Relaxed structures from a DFT study of the etch step *AsH + HBr(g) → Br (on 2 Ga) + *AsH-H (HBr splitting its H-Br bond) on GaAs(100)-(2×2), ending in As dimers with one H each

They can include metastable forms and reference structures, such as a clean host or a free molecule. Learned potentials proposed many of the starting structures, and made any amorphous part.

A slab (As40Ga32H8), relaxed in r2SCAN+rVV10 with the first 36 atoms held:
80
Lattice="11.2952 0 0 0 11.2952 0 0 0 27.5" pbc="T T F"
H 3.93 3.989 6
H 10.189 4.482 6
H 9.578 9.637 6
H 4.541 10.13 6
As 6.582 0.918 7.049
As 1.889 1.906 7.049
As 0.935 6.565 7.049
As 7.537 7.554 7.049
As 3.645 3.647 7.444
As 10.473 4.824 7.444
As 9.293 9.295 7.444
As 4.826 10.472 7.444
Ga 2.819 0.202 8.573
Ga 5.653 2.621 8.573
Ga 0.199 2.83 8.589
Ga 2.625 5.642 8.589
Ga 8.466 5.85 8.573
Ga 0.005 8.269 8.573
Ga 5.847 8.477 8.589
Ga 8.273 11.289 8.589
As 9.883 1.412 9.899
As 7.059 4.236 9.864
As 4.236 7.059 9.899
As 1.412 9.883 9.864
As 4.236 1.412 10.125
As 9.883 7.059 10.125
As 1.412 4.236 10.158
As 7.059 9.883 10.158
Ga 0 0 11.433
Ga 5.648 0 11.433
Ga 2.824 2.824 11.433
Ga 8.471 2.824 11.433
Ga 0 5.648 11.433
Ga 5.648 5.648 11.433
Ga 2.824 8.471 11.433
Ga 8.471 8.471 11.433
As 4.288 4.193 12.84
As 9.831 4.28 12.839
As 9.935 9.84 12.838
As 4.183 9.928 12.838
As 1.452 1.362 12.852
As 7.018 1.463 12.852
As 7.101 7.009 12.852
As 1.37 7.11 12.853
Ga 8.494 0.002 14.111
Ga 11.272 2.823 14.112
Ga 2.847 5.651 14.112
Ga 5.625 8.469 14.112
Ga 5.649 2.85 14.402
Ga 8.469 5.624 14.402
Ga 0.003 8.497 14.402
Ga 2.821 11.271 14.401
As 1.411 4.237 15.438
As 7.059 9.883 15.438
As 9.883 1.412 15.476
As 4.236 7.061 15.477
As 4.235 1.412 15.869
As 7.059 4.237 15.908
As 9.884 7.061 15.87
As 1.412 9.884 15.908
Ga 11.263 0.242 17.098
Ga 8.503 2.583 17.099
Ga 2.582 2.858 17.065
Ga 0.241 5.614 17.069
Ga 5.615 5.89 17.099
Ga 2.855 8.231 17.1
Ga 8.231 8.508 17.067
Ga 5.888 11.261 17.067
As 10.482 3.644 18.22
As 3.635 4.826 18.217
As 4.833 9.295 18.22
As 9.285 10.474 18.219
As 7.543 0.911 18.627
As 0.929 1.913 18.625
As 1.895 6.56 18.628
As 6.575 7.563 18.626
H 10.163 3.991 19.656
H 3.953 4.475 19.653
H 4.512 9.638 19.657
H 9.602 10.123 19.655

A slab (As40BrGa32H9), relaxed in r2SCAN+rVV10 with the first 36 atoms held:
82
Lattice="11.2952 0 0 0 11.2952 0 0 0 27.5" pbc="T T F"
H 3.93 3.989 6
H 10.189 4.482 6
H 9.578 9.637 6
H 4.541 10.13 6
As 6.582 0.918 7.049
As 1.889 1.906 7.049
As 0.935 6.565 7.049
As 7.537 7.554 7.049
As 3.645 3.647 7.444
As 10.473 4.824 7.444
As 9.293 9.295 7.444
As 4.826 10.472 7.444
Ga 2.819 0.202 8.573
Ga 5.653 2.621 8.573
Ga 0.199 2.83 8.589
Ga 2.625 5.642 8.589
Ga 8.466 5.85 8.573
Ga 0.005 8.269 8.573
Ga 5.847 8.477 8.589
Ga 8.273 11.289 8.589
As 9.883 1.412 9.899
As 7.059 4.236 9.864
As 4.236 7.059 9.899
As 1.412 9.883 9.864
As 4.236 1.412 10.125
As 9.883 7.059 10.125
As 1.412 4.236 10.158
As 7.059 9.883 10.158
Ga 0 0 11.433
Ga 5.648 0 11.433
Ga 2.824 2.824 11.433
Ga 8.471 2.824 11.433
Ga 0 5.648 11.433
Ga 5.648 5.648 11.433
Ga 2.824 8.471 11.433
Ga 8.471 8.471 11.433
As 1.454 1.362 12.85
As 4.287 4.193 12.839
As 9.829 4.28 12.839
As 9.935 9.839 12.839
As 4.185 9.925 12.841
As 7.018 1.462 12.853
As 7.099 7.011 12.851
As 1.371 7.109 12.854
Ga 8.494 0.002 14.111
Ga 11.276 2.823 14.108
Ga 2.85 5.653 14.117
Ga 5.623 8.465 14.117
Ga 5.654 2.854 14.4
Ga 8.463 5.624 14.401
Ga 0 8.494 14.402
Ga 2.821 11.271 14.399
As 1.411 4.237 15.437
As 7.062 9.881 15.442
As 9.89 1.41 15.47
As 4.245 7.051 15.488
As 4.231 1.421 15.864
As 7.055 4.242 15.91
As 9.877 7.058 15.869
As 1.413 9.882 15.903
Ga 11.274 0.246 17.093
Ga 8.52 2.602 17.079
Ga 2.584 2.868 17.072
Ga 0.233 5.611 17.066
Ga 5.613 5.878 17.132
Ga 2.85 8.225 17.093
Ga 8.224 8.498 17.076
Ga 5.857 11.246 17.053
As 10.489 3.64 18.225
As 3.621 4.834 18.237
As 4.822 9.292 18.223
As 9.301 10.464 18.219
As 7.552 0.898 18.569
As 0.935 1.91 18.626
As 1.879 6.566 18.623
As 6.568 7.567 18.645
H 10.166 3.98 19.659
H 3.917 4.488 19.674
H 4.505 9.658 19.654
H 9.6 10.138 19.665
H 7.271 2.684 19.973
Br 7.008 4.086 20.31

A slab (As40BrGa32H9), relaxed in r2SCAN+rVV10 with the first 36 atoms held:
82
Lattice="11.2952 0 0 0 11.2952 0 0 0 27.5" pbc="T T F"
H 3.93 3.989 6
H 10.189 4.482 6
H 9.578 9.637 6
H 4.541 10.13 6
As 6.582 0.918 7.049
As 1.889 1.906 7.049
As 0.935 6.565 7.049
As 7.537 7.554 7.049
As 3.645 3.647 7.444
As 10.473 4.824 7.444
As 9.293 9.295 7.444
As 4.826 10.472 7.444
Ga 2.819 0.202 8.573
Ga 5.653 2.621 8.573
Ga 0.199 2.83 8.589
Ga 2.625 5.642 8.589
Ga 8.466 5.85 8.573
Ga 0.005 8.269 8.573
Ga 5.847 8.477 8.589
Ga 8.273 11.289 8.589
As 9.883 1.412 9.899
As 7.059 4.236 9.864
As 4.236 7.059 9.899
As 1.412 9.883 9.864
As 4.236 1.412 10.125
As 9.883 7.059 10.125
As 1.412 4.236 10.158
As 7.059 9.883 10.158
Ga 0 0 11.433
Ga 5.648 0 11.433
Ga 2.824 2.824 11.433
Ga 8.471 2.824 11.433
Ga 0 5.648 11.433
Ga 5.648 5.648 11.433
Ga 2.824 8.471 11.433
Ga 8.471 8.471 11.433
As 4.288 4.192 12.839
As 9.831 4.279 12.839
As 9.936 9.839 12.839
As 4.184 9.927 12.84
As 1.453 1.362 12.853
As 7.018 1.462 12.851
As 7.1 7.01 12.853
As 1.371 7.109 12.851
Ga 8.495 0.005 14.11
Ga 11.273 2.821 14.114
Ga 2.844 5.648 14.111
Ga 5.624 8.466 14.114
Ga 5.65 2.847 14.401
Ga 8.467 5.622 14.401
Ga 0.006 8.498 14.4
Ga 2.822 11.27 14.404
As 1.412 4.235 15.44
As 7.057 9.888 15.437
As 9.883 1.412 15.478
As 4.228 7.06 15.476
As 4.236 1.414 15.871
As 7.06 4.232 15.907
As 9.891 7.055 15.865
As 1.413 9.882 15.909
Ga 8.267 8.531 17.05
Ga 11.271 0.248 17.098
Ga 8.506 2.582 17.104
Ga 2.586 2.862 17.072
Ga 0.249 5.614 17.075
Ga 5.596 5.868 17.09
Ga 2.849 8.224 17.107
Ga 5.89 11.265 17.072
As 10.484 3.646 18.222
As 3.632 4.825 18.236
As 4.828 9.299 18.217
As 9.293 10.485 18.226
As 7.544 0.913 18.634
As 0.931 1.915 18.631
As 1.894 6.559 18.643
As 6.578 7.572 18.566
H 10.165 3.991 19.659
H 3.96 4.488 19.67
H 4.537 9.61 19.667
H 9.603 10.119 19.659
H 5.692 7.118 20.614
Br 4.778 6.87 21.73

A slab (As40BrGa32H9), relaxed in r2SCAN+rVV10 with the first 36 atoms held:
82
Lattice="11.2952 0 0 0 11.2952 0 0 0 27.5" pbc="T T F"
H 3.93 3.989 6
H 10.189 4.482 6
H 9.578 9.637 6
H 4.541 10.13 6
As 6.582 0.918 7.049
As 1.889 1.906 7.049
As 0.935 6.565 7.049
As 7.537 7.554 7.049
As 3.645 3.647 7.444
As 10.473 4.824 7.444
As 9.293 9.295 7.444
As 4.826 10.472 7.444
Ga 2.819 0.202 8.573
Ga 5.653 2.621 8.573
Ga 0.199 2.83 8.589
Ga 2.625 5.642 8.589
Ga 8.466 5.85 8.573
Ga 0.005 8.269 8.573
Ga 5.847 8.477 8.589
Ga 8.273 11.289 8.589
As 9.883 1.412 9.899
As 7.059 4.236 9.864
As 4.236 7.059 9.899
As 1.412 9.883 9.864
As 4.236 1.412 10.125
As 9.883 7.059 10.125
As 1.412 4.236 10.158
As 7.059 9.883 10.158
Ga 0 0 11.433
Ga 5.648 0 11.433
Ga 2.824 2.824 11.433
Ga 8.471 2.824 11.433
Ga 0 5.648 11.433
Ga 5.648 5.648 11.433
Ga 2.824 8.471 11.433
Ga 8.471 8.471 11.433
As 4.29 4.191 12.839
As 9.832 4.278 12.839
As 1.369 7.11 12.85
As 9.934 9.841 12.841
As 4.184 9.928 12.838
As 1.452 1.362 12.854
As 7.02 1.46 12.851
As 7.101 7.009 12.853
Ga 8.496 0.007 14.117
Ga 11.269 2.818 14.117
Ga 2.843 5.648 14.107
Ga 5.625 8.469 14.111
Ga 5.656 2.848 14.401
Ga 8.465 5.618 14.4
Ga 0.003 8.496 14.399
Ga 2.824 11.272 14.402
As 1.413 4.234 15.437
As 7.057 9.886 15.442
As 9.874 1.421 15.488
As 4.228 7.062 15.469
As 4.242 1.413 15.869
As 7.064 4.23 15.91
As 9.889 7.05 15.864
As 1.411 9.884 15.903
Ga 11.27 0.246 17.093
Ga 8.506 2.593 17.132
Ga 2.591 2.86 17.067
Ga 0.24 5.603 17.073
Ga 5.599 5.87 17.078
Ga 2.845 8.225 17.094
Ga 8.264 8.521 17.052
Ga 5.895 11.269 17.077
As 10.497 3.638 18.237
As 3.631 4.831 18.225
As 4.819 9.303 18.22
As 9.297 10.475 18.223
As 7.551 0.904 18.646
As 0.944 1.906 18.624
As 1.89 6.561 18.626
As 6.567 7.573 18.566
H 10.201 3.984 19.675
H 3.955 4.491 19.658
H 4.52 9.627 19.666
H 9.613 10.108 19.654
H 6.849 5.801 19.966
Br 7.115 4.399 20.311

A slab (As40BrGa32H9), relaxed in r2SCAN+rVV10 with the first 36 atoms held:
82
Lattice="11.2952 0 0 0 11.2952 0 0 0 27.5" pbc="T T F"
H 3.93 3.989 6
H 10.189 4.482 6
H 9.578 9.637 6
H 4.541 10.13 6
As 6.582 0.918 7.049
As 1.889 1.906 7.049
As 0.935 6.565 7.049
As 7.537 7.554 7.049
As 3.645 3.647 7.444
As 10.473 4.824 7.444
As 9.293 9.295 7.444
As 4.826 10.472 7.444
Ga 2.819 0.202 8.573
Ga 5.653 2.621 8.573
Ga 0.199 2.83 8.589
Ga 2.625 5.642 8.589
Ga 8.466 5.85 8.573
Ga 0.005 8.269 8.573
Ga 5.847 8.477 8.589
Ga 8.273 11.289 8.589
As 9.883 1.412 9.899
As 7.059 4.236 9.864
As 4.236 7.059 9.899
As 1.412 9.883 9.864
As 4.236 1.412 10.125
As 9.883 7.059 10.125
As 1.412 4.236 10.158
As 7.059 9.883 10.158
Ga 0 0 11.433
Ga 5.648 0 11.433
Ga 2.824 2.824 11.433
Ga 8.471 2.824 11.433
Ga 0 5.648 11.433
Ga 5.648 5.648 11.433
Ga 2.824 8.471 11.433
Ga 8.471 8.471 11.433
As 7.025 1.455 12.847
As 4.285 4.194 12.848
As 9.859 4.268 12.835
As 9.934 9.841 12.837
As 4.196 9.9 12.836
As 1.441 1.397 12.855
As 7.066 7.023 12.855
As 1.37 7.11 12.854
Ga 8.496 0 14.118
Ga 2.843 5.655 14.121
Ga 0.014 2.869 14.183
Ga 5.577 8.432 14.184
Ga 8.473 5.628 14.331
Ga 2.816 11.268 14.332
Ga 5.661 2.838 14.389
Ga 11.294 8.502 14.4
As 7.056 9.869 15.444
As 9.898 1.415 15.481
As 1.442 4.318 15.553
As 4.153 7.029 15.589
As 4.257 1.348 15.807
As 7.126 4.215 15.844
As 9.845 7.043 15.808
As 1.432 9.922 15.847
Ga 2.629 2.766 16.996
Ga 5.71 5.847 17.022
Ga 11.289 0.233 17.083
Ga 8.528 2.575 17.107
Ga 8.237 8.48 17.055
Ga 5.893 11.233 17.079
Ga 0.171 5.697 17.158
Ga 2.767 8.291 17.19
As 9.307 10.452 18.21
As 10.514 3.645 18.255
As 4.832 9.257 18.253
Br 4.267 4.197 18.361
As 7.559 0.894 18.627
As 0.979 1.92 18.618
As 1.014 7.432 18.639
As 6.569 7.508 18.62
H 9.627 10.104 19.644
H 10.192 3.933 19.703
H 4.574 9.608 19.7
H 1.641 4.921 20.198
As 2.272 6.288 20.414
H 1.201 6.66 21.433

A slab (As40BrGa32H9), relaxed in r2SCAN+rVV10 with the first 36 atoms held:
82
Lattice="11.2952 0 0 0 11.2952 0 0 0 27.5" pbc="T T F"
H 3.93 3.989 6
H 10.189 4.482 6
H 9.578 9.637 6
H 4.541 10.13 6
As 6.582 0.918 7.049
As 1.889 1.906 7.049
As 0.935 6.565 7.049
As 7.537 7.554 7.049
As 3.645 3.647 7.444
As 10.473 4.824 7.444
As 9.293 9.295 7.444
As 4.826 10.472 7.444
Ga 2.819 0.202 8.573
Ga 5.653 2.621 8.573
Ga 0.199 2.83 8.589
Ga 2.625 5.642 8.589
Ga 8.466 5.85 8.573
Ga 0.005 8.269 8.573
Ga 5.847 8.477 8.589
Ga 8.273 11.289 8.589
As 9.883 1.412 9.899
As 7.059 4.236 9.864
As 4.236 7.059 9.899
As 1.412 9.883 9.864
As 4.236 1.412 10.125
As 9.883 7.059 10.125
As 1.412 4.236 10.158
As 7.059 9.883 10.158
Ga 0 0 11.433
Ga 5.648 0 11.433
Ga 2.824 2.824 11.433
Ga 8.471 2.824 11.433
Ga 0 5.648 11.433
Ga 5.648 5.648 11.433
Ga 2.824 8.471 11.433
Ga 8.471 8.471 11.433
As 7.025 1.455 12.847
As 4.285 4.195 12.848
As 9.861 4.267 12.835
As 9.934 9.841 12.836
As 4.196 9.898 12.836
As 1.44 1.399 12.855
As 7.063 7.024 12.855
As 1.37 7.111 12.854
Ga 8.496 0 14.118
Ga 2.842 5.654 14.122
Ga 0.016 2.871 14.188
Ga 5.574 8.43 14.189
Ga 8.474 5.628 14.325
Ga 2.816 11.268 14.327
Ga 5.661 2.838 14.389
Ga 11.293 8.503 14.4
As 7.055 9.868 15.444
As 9.899 1.415 15.482
As 1.445 4.321 15.562
As 4.15 7.023 15.598
As 4.256 1.345 15.802
As 7.131 4.216 15.838
As 9.842 7.043 15.803
As 1.432 9.925 15.844
Ga 2.635 2.764 16.998
Ga 5.712 5.838 17.023
Ga 11.29 0.233 17.084
Ga 8.529 2.577 17.107
Ga 8.24 8.481 17.053
Ga 5.893 11.235 17.076
Ga 0.171 5.709 17.161
Ga 2.763 8.293 17.194
As 9.307 10.453 18.21
As 10.517 3.649 18.253
As 4.831 9.256 18.253
Br 4.318 4.148 18.356
As 7.558 0.896 18.626
As 0.981 1.921 18.618
As 0.962 7.492 18.62
As 6.569 7.506 18.617
H 9.626 10.103 19.644
H 10.193 3.933 19.702
H 4.576 9.608 19.701
H 1.921 4.987 20.056
H 3.428 6.554 20.125
As 1.985 6.411 20.584

A slab (As40BrGa32H9), relaxed in r2SCAN+rVV10 with the first 36 atoms held:
82
Lattice="11.2952 0 0 0 11.2952 0 0 0 27.5" pbc="T T F"
H 3.93 3.989 6
H 10.189 4.482 6
H 9.578 9.637 6
H 4.541 10.13 6
As 6.582 0.918 7.049
As 1.889 1.906 7.049
As 0.935 6.565 7.049
As 7.537 7.554 7.049
As 3.645 3.647 7.444
As 10.473 4.824 7.444
As 9.293 9.295 7.444
As 4.826 10.472 7.444
Ga 2.819 0.202 8.573
Ga 5.653 2.621 8.573
Ga 0.199 2.83 8.589
Ga 2.625 5.642 8.589
Ga 8.466 5.85 8.573
Ga 0.005 8.269 8.573
Ga 5.847 8.477 8.589
Ga 8.273 11.289 8.589
As 9.883 1.412 9.899
As 7.059 4.236 9.864
As 4.236 7.059 9.899
As 1.412 9.883 9.864
As 4.236 1.412 10.125
As 9.883 7.059 10.125
As 1.412 4.236 10.158
As 7.059 9.883 10.158
Ga 0 0 11.433
Ga 5.648 0 11.433
Ga 2.824 2.824 11.433
Ga 8.471 2.824 11.433
Ga 0 5.648 11.433
Ga 5.648 5.648 11.433
Ga 2.824 8.471 11.433
Ga 8.471 8.471 11.433
As 7.025 1.455 12.847
As 4.286 4.194 12.848
As 9.859 4.268 12.835
As 9.934 9.841 12.837
As 4.196 9.9 12.836
As 1.44 1.398 12.854
As 7.066 7.022 12.856
As 1.37 7.11 12.854
Ga 8.496 0 14.119
Ga 2.841 5.652 14.122
Ga 0.013 2.868 14.183
Ga 5.577 8.432 14.184
Ga 8.475 5.628 14.333
Ga 2.817 11.269 14.33
Ga 5.663 2.839 14.389
Ga 11.292 8.501 14.4
As 7.056 9.867 15.444
As 9.897 1.415 15.482
As 1.441 4.315 15.553
As 4.151 7.028 15.59
As 4.258 1.349 15.806
As 7.127 4.215 15.845
As 9.848 7.041 15.811
As 1.43 9.924 15.844
Ga 2.626 2.763 16.995
Ga 5.706 5.843 17.022
Ga 11.291 0.236 17.084
Ga 8.533 2.577 17.111
Ga 8.24 8.48 17.054
Ga 5.896 11.237 17.077
Ga 0.181 5.702 17.162
Ga 2.772 8.302 17.186
As 9.307 10.452 18.21
As 10.519 3.647 18.255
As 4.834 9.26 18.255
Br 4.265 4.194 18.361
As 7.56 0.895 18.628
As 0.981 1.918 18.62
As 1.024 7.445 18.637
As 6.568 7.507 18.617
H 9.628 10.103 19.644
H 10.196 3.933 19.703
H 4.572 9.607 19.702
H 3.542 6.786 20.173
As 2.164 6.192 20.417
H 1.831 7.293 21.417
